Relaxed structures: P63/mmc MnAs(10-10) on P-4m2 CdZnTe2(100) [zincblende (110)]

4 cells of MnAs(10-10) on 3 of CdZnTe2(100), with [1-210] along [011]; the film is strained by +4.0% and −4.1% in the plane and +0.0% along its normal. The learned potential PET-MAD placed the film on the substrate, for up to three pairs of terminations. DFT then relaxed up to 6 Å on each side of the interface, with the rest of the substrate held and the rest of the film rigid, and the same atoms of each slab alone.

The interface (32 As, 15 Cd, 32 Mn, 30 Te and 15 Zn atoms), relaxed in r2SCAN+rVV10:
124
Lattice="4.4305 6.3806 0 -8.861 6.3806 0 0 0 48" pbc="T T F"
Te -2.219 4.465 7.245
Te 2.211 4.465 7.245
Te -2.219 10.846 7.245
Cd -4.434 5.92 7.964
Cd -0.004 5.92 7.964
Cd -4.434 12.3 7.964
Te -0.003 1.747 9.61
Zn -2.218 3.23 9.55
Zn 2.213 3.23 9.55
Te -4.434 8.128 9.61
Te -0.003 8.128 9.61
Zn -2.218 9.61 9.55
Cd 0 0 11.814
Te -2.215 4.653 11.814
Te 2.215 4.653 11.814
Cd -4.43 6.381 11.814
Cd 0 6.381 11.814
Te -2.215 11.034 11.814
Te 0 1.727 14.029
Zn -2.215 3.19 14.029
Zn 2.215 3.19 14.029
Te -4.431 8.108 14.029
Te 0 8.108 14.029
Zn -2.215 9.571 14.029
Cd 0 0 16.244
Te -2.215 4.653 16.244
Te 2.215 4.653 16.244
Cd -4.43 6.381 16.244
Cd 0 6.381 16.244
Te -2.215 11.034 16.244
Te 0 1.727 18.46
Zn -2.215 3.19 18.46
Zn 2.215 3.19 18.46
Te -4.431 8.108 18.46
Te 0 8.108 18.46
Zn -2.215 9.571 18.46
Cd 0 0 20.675
Te -2.215 4.653 20.675
Te 2.215 4.653 20.675
Cd -4.43 6.381 20.675
Cd 0 6.381 20.675
Te -2.215 11.034 20.675
Zn -2.181 3.115 22.779
Te 0.008 8.143 22.831
Zn 2.167 3.141 22.906
Te -4.414 8.146 22.935
Te -0.032 1.618 22.963
Zn -2.209 9.649 22.954
Te -2.17 4.87 24.708
Cd 0.263 6.215 24.874
Te -6.62 4.787 25.162
Cd 4.283 6.206 25.178
Te 2.201 4.307 25.32
Cd -4.437 6.537 25.256
Te 0.019 8.401 26.66
Zn -2.213 3.411 26.788
Te -0.553 1.444 27.44
Te -3.338 7.68 27.645
Zn -2.016 10.131 27.681
Zn 1.246 3.431 27.788
As -2.103 4.394 28.98
As -6.406 7.629 28.951
As -4.295 10.81 28.951
As 0.23 7.491 29.079
Mn -4.33 3.589 29.93
Mn 0.176 5.034 29.883
Mn -6.543 5.181 29.928
Mn -2.099 6.754 29.901
Mn 0.194 0.392 29.963
Mn -2.005 2.026 29.977
Mn 2.449 3.549 30.042
Mn -4.287 8.398 30.039
As 2.398 5.951 30.949
As 0.221 2.737 31.015
As -4.321 5.99 30.969
As -2.073 9.166 30.994
As -7.582 5.976 32.125
As -0.946 5.981 32.085
As -3.139 2.785 32.151
As -5.348 9.151 32.182
Mn -3.158 5.177 33.14
Mn 1.284 6.76 33.148
Mn 1.284 1.98 33.185
Mn -0.919 3.586 33.161
Mn 3.496 5.183 33.15
Mn -5.368 6.756 33.174
Mn -0.938 8.367 33.156
Mn -3.135 9.971 33.169
As -0.93 1.187 34.231
As -5.36 4.378 34.231
As 1.285 4.378 34.231
As -3.145 7.568 34.231
As -2.038 4.378 35.31
As -6.468 7.568 35.31
As 0.178 7.568 35.31
As -4.253 10.758 35.31
Mn 0.178 0.39 36.389
Mn -2.038 1.985 36.389
Mn -4.253 3.58 36.389
Mn 2.393 3.58 36.389
Mn -6.468 5.175 36.389
Mn 0.178 5.175 36.389
Mn -2.038 6.77 36.389
Mn -4.253 8.366 36.389
As 0.178 2.783 37.467
As -4.253 5.973 37.467
As 2.393 5.973 37.467
As -2.037 9.163 37.467
As -3.145 2.783 38.546
As -7.576 5.973 38.546
As -0.93 5.973 38.546
As -5.36 9.163 38.546
Mn 1.285 1.985 39.624
Mn -0.93 3.58 39.624
Mn -3.145 5.175 39.624
Mn 3.501 5.175 39.624
Mn -5.36 6.77 39.624
Mn 1.285 6.77 39.624
Mn -0.93 8.366 39.624
Mn -3.145 9.961 39.624
As -0.93 1.187 40.703
As -5.36 4.378 40.703
As 1.285 4.378 40.703
As -3.145 7.568 40.703

The strained slab of P63/mmc MnAs(10-10) alone (32 As and 32 Mn atoms), relaxed in r2SCAN+rVV10:
64
Lattice="4.4305 6.3806 0 -8.861 6.3806 0 0 0 25.6" pbc="T T F"
As -2.032 4.388 6.967
As -6.463 7.578 6.967
As 0.183 7.578 6.967
As -4.247 10.768 6.967
Mn 0.223 0.377 8.024
Mn -2.073 2.018 8.025
Mn -4.207 3.567 8.024
Mn 2.438 3.567 8.024
Mn -6.503 5.209 8.025
Mn 0.142 5.209 8.025
Mn -1.992 6.757 8.024
Mn -4.288 8.399 8.025
As 0.183 2.793 8.941
As -4.247 5.983 8.941
As 2.398 5.983 8.941
As -2.032 9.173 8.941
As -3.14 2.793 10.218
As -7.571 5.983 10.218
As -0.925 5.983 10.218
As -5.356 9.173 10.218
Mn 1.282 2 11.188
Mn -0.916 3.585 11.187
Mn -3.149 5.19 11.188
Mn 3.497 5.19 11.188
Mn -5.347 6.776 11.187
Mn 1.299 6.776 11.187
Mn -0.934 8.381 11.188
Mn -3.132 9.966 11.187
As -0.925 1.198 12.261
As -5.355 4.388 12.261
As 1.29 4.388 12.261
As -3.14 7.578 12.261
As -2.033 4.388 13.339
As -6.463 7.578 13.339
As 0.183 7.578 13.339
As -4.248 10.768 13.339
Mn 0.183 0.4 14.418
Mn -2.033 1.995 14.418
Mn -4.248 3.59 14.418
Mn 2.398 3.59 14.418
Mn -6.463 5.185 14.418
Mn 0.183 5.185 14.418
Mn -2.033 6.78 14.418
Mn -4.248 8.376 14.418
As 0.183 2.793 15.497
As -4.248 5.983 15.497
As 2.398 5.983 15.497
As -2.033 9.173 15.497
As -3.14 2.793 16.575
As -7.571 5.983 16.575
As -0.925 5.983 16.575
As -5.355 9.173 16.575
Mn 1.29 1.995 17.654
Mn -0.925 3.59 17.654
Mn -3.14 5.185 17.654
Mn 3.506 5.185 17.654
Mn -5.355 6.78 17.654
Mn 1.29 6.78 17.654
Mn -0.925 8.376 17.654
Mn -3.14 9.971 17.654
As -0.925 1.198 18.733
As -5.355 4.388 18.733
As 1.29 4.388 18.733
As -3.14 7.578 18.733

The interface (32 As, 15 Cd, 32 Mn, 30 Te and 15 Zn atoms), relaxed in r2SCAN+rVV10:
124
Lattice="4.4305 6.3806 0 -8.861 6.3806 0 0 0 48" pbc="T T F"
Te -0.002 1.645 7.085
Te -4.432 8.025 7.085
Te -0.002 8.025 7.085
Zn -2.219 2.778 7.873
Zn -6.649 9.159 7.873
Zn -2.218 9.159 7.873
Cd 0.002 0.088 9.428
Cd -4.429 6.468 9.428
Cd 0.001 6.468 9.428
Te -2.216 4.718 9.598
Te 2.215 4.718 9.598
Te -2.216 11.098 9.598
Te 0 1.727 11.753
Zn -2.215 3.19 11.753
Zn 2.215 3.19 11.753
Te -4.431 8.108 11.753
Te 0 8.108 11.753
Zn -2.215 9.571 11.753
Cd 0 0 13.968
Te -2.215 4.653 13.968
Te 2.215 4.653 13.968
Cd -4.43 6.381 13.968
Cd 0 6.381 13.968
Te -2.215 11.034 13.968
Te 0 1.727 16.184
Zn -2.215 3.19 16.184
Zn 2.215 3.19 16.184
Te -4.431 8.108 16.184
Te 0 8.108 16.184
Zn -2.215 9.571 16.184
Cd 0 0 18.399
Te -2.215 4.653 18.399
Te 2.215 4.653 18.399
Cd -4.43 6.381 18.399
Cd 0 6.381 18.399
Te -2.215 11.034 18.399
Te 0 1.727 20.614
Zn -2.215 3.19 20.614
Zn 2.215 3.19 20.614
Te -4.431 8.108 20.614
Te 0 8.108 20.614
Zn -2.215 9.571 20.614
Te 2.19 4.762 22.691
Cd -4.439 6.236 22.731
Cd -4.363 12.684 22.73
Te -2.145 4.653 22.908
Te -2.225 10.919 22.9
Cd -0.03 6.527 22.964
Zn -6.487 9.495 24.715
Te 0.099 1.814 24.788
Te -4.467 7.882 25.026
Zn -2.284 9.41 25.142
Zn -2.126 3.264 25.25
Te 0.057 8.221 25.223
Te 2.214 4.995 26.557
Cd -8.583 6.387 26.81
Te -1.321 4.297 27.636
Te -2.945 10.374 27.566
Cd 0.275 6.889 27.748
Cd -4.921 7.887 27.838
As 2.268 4.131 29.06
As -4.428 4.157 29.097
As -0.051 0.998 29.186
As -2.263 7.359 29.152
Mn -0.045 3.384 29.966
Mn -2.268 4.963 30.116
Mn 2.165 6.591 30.112
Mn -6.661 8.103 30.09
Mn -2.189 9.752 30.143
Mn -4.408 11.365 30.094
Mn -4.424 6.49 30.166
Mn -0.051 8.181 30.165
As -2.255 2.596 31.113
As -6.638 5.751 31.116
As -0.03 5.754 31.115
As -4.43 8.935 31.12
As 1.073 2.612 32.225
As -3.321 5.741 32.295
As 3.323 5.751 32.288
As -1.123 8.966 32.301
Mn -1.124 1.777 33.284
Mn -3.329 3.37 33.313
Mn -5.549 4.965 33.305
Mn 1.095 4.984 33.299
Mn -7.748 6.579 33.293
Mn -1.115 6.56 33.285
Mn -3.336 8.154 33.292
Mn -5.552 9.741 33.295
As -1.116 4.17 34.372
As -5.547 7.361 34.372
As 1.099 7.361 34.372
As -3.331 10.551 34.372
As -0.008 0.98 35.45
As -4.439 4.17 35.45
As 2.207 4.17 35.45
As -2.224 7.361 35.45
Mn -0.009 3.373 36.529
Mn -2.224 4.968 36.529
Mn -4.439 6.563 36.529
Mn 2.207 6.563 36.529
Mn -6.654 8.158 36.529
Mn -0.009 8.158 36.529
Mn -2.224 9.754 36.529
Mn -4.439 11.349 36.529
As -2.224 2.575 37.608
As -6.654 5.766 37.608
As -0.009 5.766 37.608
As -4.439 8.956 37.608
As 1.099 2.575 38.686
As -3.331 5.766 38.686
As 3.314 5.766 38.686
As -1.116 8.956 38.686
Mn -1.116 1.778 39.765
Mn -3.331 3.373 39.765
Mn -5.547 4.968 39.765
Mn 1.099 4.968 39.765
Mn -7.762 6.563 39.765
Mn -1.116 6.563 39.765
Mn -3.331 8.158 39.765
Mn -5.547 9.754 39.765
As -1.116 4.17 40.843
As -5.547 7.361 40.843
As 1.099 7.361 40.843
As -3.331 10.551 40.843
